Relaxed point defects in ThCl4 (I41/a)

Each is one defect in a periodic cell, named by the atoms that it adds and removes. Nearby atoms may have rearranged, and its site needn't be the most stable one. Unless it was free, the lattice is the bulk crystal's, which may come from another functional.

One interstitial H atom (Cl40HTh10, charge +1), loosely relaxed in r2SCAN+rVV10:
51
Lattice="9.5729 3.191 -6.4787 -3.191 9.5729 -6.4787 9.5729 3.191 6.4787" pbc="T T T"
Cl 5.335 9.375 -9.105
Th 9.547 7.988 -8.146
Cl 1.752 10.076 -7.063
Cl 8.16 10.156 -7.121
Cl 11.083 12.143 -7.044
Cl 1.749 6.898 -5.866
Cl 8.097 6.942 -5.921
Cl 4.655 8.975 -5.876
Cl 10.996 8.982 -5.893
Cl 14.498 13.286 -5.874
Cl -1.833 8.995 -5.825
Cl 8.199 13.287 -5.814
Th 9.457 4.76 -4.959
Th 3.19 4.776 -4.855
H 12.813 6.624 -4.802
Th 3.22 11.073 -4.847
Th 9.574 11.104 -4.819
Cl 7.415 3.329 -3.867
Cl -1.061 6.213 -3.878
Cl 5.35 6.224 -3.877
Cl 11.8 6.479 -3.87
Cl 7.413 9.681 -3.86
Cl 13.79 9.703 -3.858
Cl 0.981 9.763 -3.843
Cl 11.703 12.566 -3.82
Cl 8.542 6.247 -2.704
Cl 16.997 9.705 -2.659
Cl 4.234 3.381 -2.579
Cl 10.624 3.588 -2.619
Cl 2.142 6.215 -2.641
Cl 14.953 6.17 -2.593
Cl 4.219 9.654 -2.629
Cl 10.613 9.671 -2.612
Cl 8.526 12.53 -2.578
Th 6.392 4.827 -1.663
Th 6.37 11.105 -1.628
Th 12.763 11.131 -1.616
Th 12.894 4.709 -1.486
Cl 17.664 6.907 -0.657
Cl 1.408 2.608 -0.606
Cl 7.718 2.627 -0.633
Cl 4.905 6.884 -0.611
Cl 11.384 6.856 -0.639
Cl 7.794 8.971 -0.621
Cl 14.189 8.971 -0.621
Cl 7.778 5.779 0.593
Cl 4.848 3.662 0.69
Cl 14.26 5.805 0.69
Th 6.359 7.954 1.62
Cl 8.543 2.955 2.6
Cl 10.615 6.532 2.609

One interstitial H atom (Cl40HTh10, charge -1), relaxed in r2SCAN+rVV10:
51
Lattice="9.5729 3.191 -6.4787 -3.191 9.5729 -6.4787 9.5729 3.191 6.4787" pbc="T T T"
H 6.073 12.197 -11.16
Cl 5.34 9.418 -9.085
Cl 7.543 12.843 -9.052
Th 9.52 7.907 -8.036
Cl 8.145 10.114 -7.071
Cl 1.827 10.162 -7.11
Cl 11.031 12.21 -7.101
Cl -1.411 9.067 -6.105
Cl 8.096 6.866 -5.868
Cl 8.163 13.324 -5.885
Cl 14.544 13.272 -5.887
Cl 1.762 6.97 -5.832
Cl 4.657 9.03 -5.849
Cl 10.991 8.983 -5.82
Th 9.603 11.177 -4.876
Th 9.581 4.58 -4.817
Th 3.152 4.801 -4.817
Th 3.257 11.196 -4.834
Cl 11.772 12.588 -3.871
Cl 7.127 3.484 -3.835
Cl -1.073 6.202 -3.832
Cl 11.773 6.165 -3.83
Cl 5.229 6.314 -3.796
Cl 1.131 9.748 -3.85
Cl 7.481 9.737 -3.835
Cl 13.795 9.727 -3.82
Cl 8.584 12.661 -2.741
Cl 2.059 6.212 -2.589
Cl 8.541 6.152 -2.58
Cl 14.975 6.218 -2.582
Cl 16.951 9.703 -2.615
Cl 4.311 9.773 -2.608
Cl 10.617 9.773 -2.587
Cl 4.11 3.417 -2.546
Th 6.344 4.813 -1.617
Th 12.775 4.805 -1.632
Th 6.506 11.187 -1.568
Th 12.78 11.177 -1.597
Cl 1.407 2.628 -0.621
Cl 7.825 2.668 -0.62
Cl 4.891 6.935 -0.57
Cl 17.737 6.855 -0.644
Cl 11.333 6.959 -0.609
Cl 7.826 8.947 -0.61
Cl 14.183 9.019 -0.577
Cl 4.961 3.734 0.661
Cl 7.78 5.819 0.65
Cl 14.149 5.832 0.661
Th 6.369 7.977 1.633
Cl 8.608 3.024 2.617
Cl 10.561 6.55 2.61

One interstitial H atom (Cl40HTh10, atomic moments summing to 0.6 μB), loosely relaxed in r2SCAN+rVV10:
51
Lattice="9.5729 3.191 -6.4787 -3.191 9.5729 -6.4787 9.5729 3.191 6.4787" pbc="T T T"
H 6.026 11.977 -11.199
Cl 5.359 9.405 -9.073
Cl 7.436 12.901 -9.093
Th 9.576 7.954 -8.074
Cl 1.768 10.137 -7.088
Cl 8.166 10.122 -7.093
Cl 11.025 12.211 -7.09
Cl -1.611 9.041 -5.944
Cl 8.148 13.308 -5.871
Cl 1.765 6.946 -5.841
Cl 8.147 6.918 -5.846
Cl 4.626 9.031 -5.837
Cl 11.019 9.003 -5.839
Cl 14.573 13.349 -5.83
Th 9.601 11.169 -4.865
Th 9.578 4.747 -4.844
Th 3.188 4.791 -4.839
Th 3.199 11.183 -4.846
Cl 7.297 3.428 -3.855
Cl -1.035 6.208 -3.852
Cl 7.449 9.734 -3.864
Cl 11.755 12.595 -3.853
Cl 11.735 6.198 -3.839
Cl 5.31 6.257 -3.818
Cl 1.066 9.739 -3.84
Cl 13.812 9.736 -3.824
Cl 8.558 12.62 -2.66
Cl 4.203 3.374 -2.588
Cl 2.136 6.215 -2.601
Cl 8.539 6.19 -2.594
Cl 14.932 6.215 -2.595
Cl 16.995 9.725 -2.6
Cl 4.254 9.757 -2.593
Cl 10.618 9.753 -2.602
Th 6.355 4.816 -1.592
Th 12.767 4.789 -1.61
Th 6.435 11.164 -1.64
Th 12.772 11.172 -1.595
Cl 1.437 2.63 -0.607
Cl 7.789 2.65 -0.625
Cl 11.341 6.944 -0.609
Cl 17.752 6.91 -0.624
Cl 4.927 6.963 -0.574
Cl 7.808 8.989 -0.62
Cl 14.201 9.023 -0.587
Cl 4.943 3.757 0.649
Cl 7.806 5.821 0.645
Cl 14.181 5.821 0.641
Th 6.393 7.968 1.649
Cl 8.557 3.021 2.611
Cl 10.609 6.545 2.627
